Relaxed structures from a DFT study of CH3C(CH3)CH3 adsorbed on Hf/N-terminated HfN(100)

They can include metastable forms and reference structures, such as a clean host or a free molecule. Learned potentials proposed many of the starting structures, and made any amorphous part.

A slab (C4H9Hf40N40), relaxed in rev-vdW-DF2 with the first 40 atoms held:
93
Lattice="10.1277 0 0 0 10.1277 0 0 0 25" pbc="T T F"
N 0.01 0 6
Hf 5.074 0 6
N 3.048 1.013 6
Hf 8.112 1.013 6
Hf 1.023 2.026 6
N 6.087 2.026 6
Hf 4.061 3.038 6
N 9.125 3.038 6
N 2.035 4.051 6
Hf 7.099 4.051 6
Hf 0.01 5.064 6
N 5.074 5.064 6
Hf 3.048 6.077 6
N 8.112 6.077 6
N 1.023 7.089 6
Hf 6.087 7.089 6
N 4.061 8.102 6
Hf 9.125 8.102 6
Hf 2.035 9.115 6
N 7.099 9.115 6
Hf 0.01 0 8.265
N 5.074 0 8.265
Hf 3.048 1.013 8.265
N 8.112 1.013 8.265
N 1.023 2.026 8.265
Hf 6.087 2.026 8.265
N 4.061 3.038 8.265
Hf 9.125 3.038 8.265
Hf 2.035 4.051 8.265
N 7.099 4.051 8.265
N 0.01 5.064 8.265
Hf 5.074 5.064 8.265
N 3.048 6.077 8.265
Hf 8.112 6.077 8.265
Hf 1.023 7.089 8.265
N 6.087 7.089 8.265
Hf 4.061 8.102 8.265
N 9.125 8.102 8.265
N 2.035 9.115 8.265
Hf 7.099 9.115 8.265
Hf 8.109 1.014 10.527
Hf 1.025 2.022 10.534
Hf 4.061 3.035 10.534
Hf 7.102 4.054 10.53
Hf 0.014 5.064 10.533
Hf 3.061 6.099 10.531
Hf 6.067 7.1 10.533
Hf 9.127 8.098 10.534
Hf 2.06 9.102 10.524
Hf 5.061 10.106 10.531
N 3.049 1.01 10.558
N 6.083 2.018 10.557
N 9.127 3.038 10.551
N 2.041 4.057 10.559
N 5.073 5.065 10.56
N 8.108 6.08 10.559
N 1.026 7.09 10.558
N 4.061 8.102 10.561
N 7.098 9.115 10.559
N 0.018 10.122 10.557
Hf 0.005 0.004 12.704
Hf 3.049 1.013 12.725
Hf 6.091 2.028 12.707
Hf 9.127 3.037 12.712
Hf 2.034 4.044 12.709
Hf 5.08 5.056 12.714
Hf 8.118 6.074 12.711
Hf 1.022 7.088 12.722
Hf 7.109 9.114 12.713
N 5.084 0.001 12.815
N 3.051 6.069 12.819
N 6.089 7.087 12.838
N 2.025 9.119 12.776
N 8.111 1.013 12.852
N 1.022 2.02 12.856
N 4.065 3.036 12.857
N 7.103 4.053 12.854
N 0.017 5.061 12.858
Hf 4.058 8.105 12.928
N 9.126 8.103 12.856
H 2.638 0.101 15.145
H 1.56 7.901 15.188
C 3.725 8.313 15.253
H 4.414 0.268 15.43
H 2.58 6.452 15.51
C 2.482 7.534 15.698
C 3.526 9.781 15.653
H 5.114 6.705 15.828
H 5.86 8.315 15.79
C 4.928 7.773 16.038
H 3.316 9.898 16.739
H 2.272 7.66 16.784
H 4.783 7.868 17.137

A slab (C4H9Hf40N40), relaxed in rev-vdW-DF2 with the first 40 atoms held:
93
Lattice="10.1277 0 0 0 10.1277 0 0 0 25" pbc="T T F"
N 0.01 0 6
Hf 5.074 0 6
N 3.048 1.013 6
Hf 8.112 1.013 6
Hf 1.023 2.026 6
N 6.087 2.026 6
Hf 4.061 3.038 6
N 9.125 3.038 6
N 2.035 4.051 6
Hf 7.099 4.051 6
Hf 0.01 5.064 6
N 5.074 5.064 6
Hf 3.048 6.077 6
N 8.112 6.077 6
N 1.023 7.089 6
Hf 6.087 7.089 6
N 4.061 8.102 6
Hf 9.125 8.102 6
Hf 2.035 9.115 6
N 7.099 9.115 6
Hf 0.01 0 8.265
N 5.074 0 8.265
Hf 3.048 1.013 8.265
N 8.112 1.013 8.265
N 1.023 2.026 8.265
Hf 6.087 2.026 8.265
N 4.061 3.038 8.265
Hf 9.125 3.038 8.265
Hf 2.035 4.051 8.265
N 7.099 4.051 8.265
N 0.01 5.064 8.265
Hf 5.074 5.064 8.265
N 3.048 6.077 8.265
Hf 8.112 6.077 8.265
Hf 1.023 7.089 8.265
N 6.087 7.089 8.265
Hf 4.061 8.102 8.265
N 9.125 8.102 8.265
N 2.035 9.115 8.265
Hf 7.099 9.115 8.265
Hf 5.05 0.013 10.524
Hf 8.109 1.017 10.534
Hf 1.042 2.014 10.533
Hf 4.048 3.016 10.531
Hf 7.095 4.05 10.534
Hf 0.007 5.061 10.53
Hf 3.048 6.079 10.533
Hf 6.084 7.092 10.533
Hf 9.129 8.101 10.527
Hf 2.047 9.137 10.531
N 0.011 0 10.559
N 3.049 1.013 10.561
N 6.083 2.024 10.558
N 9.129 3.035 10.559
N 2.036 4.05 10.56
N 5.068 5.057 10.559
N 8.111 6.077 10.551
N 1.026 7.096 10.557
N 4.061 8.105 10.558
N 7.091 9.12 10.557
Hf 0.001 0 12.714
Hf 6.087 2.026 12.724
Hf 9.119 3.041 12.711
Hf 2.029 4.059 12.714
Hf 5.075 5.071 12.709
Hf 8.11 6.077 12.712
Hf 1.018 7.087 12.708
Hf 4.06 8.102 12.723
Hf 7.104 9.11 12.704
N 1.02 2.028 12.838
N 4.058 3.047 12.816
N 2.026 9.114 12.819
N 5.083 10.121 12.776
Hf 3.052 1.011 12.928
N 8.111 1.011 12.856
N 7.092 4.054 12.859
N 0.006 5.061 12.854
N 3.044 6.078 12.856
N 6.087 7.094 12.856
N 9.126 8.101 12.852
H 5.587 1.171 15.16
H 4.413 9.016 15.172
C 3.407 0.848 15.253
H 4.625 2.67 15.457
H 2.64 8.926 15.485
C 4.685 1.588 15.668
C 3.554 9.511 15.683
H 1.281 0.947 15.816
H 2.093 2.526 15.806
C 2.237 1.455 16.04
H 4.901 1.481 16.755
H 3.777 9.41 16.769
H 2.393 1.382 17.139
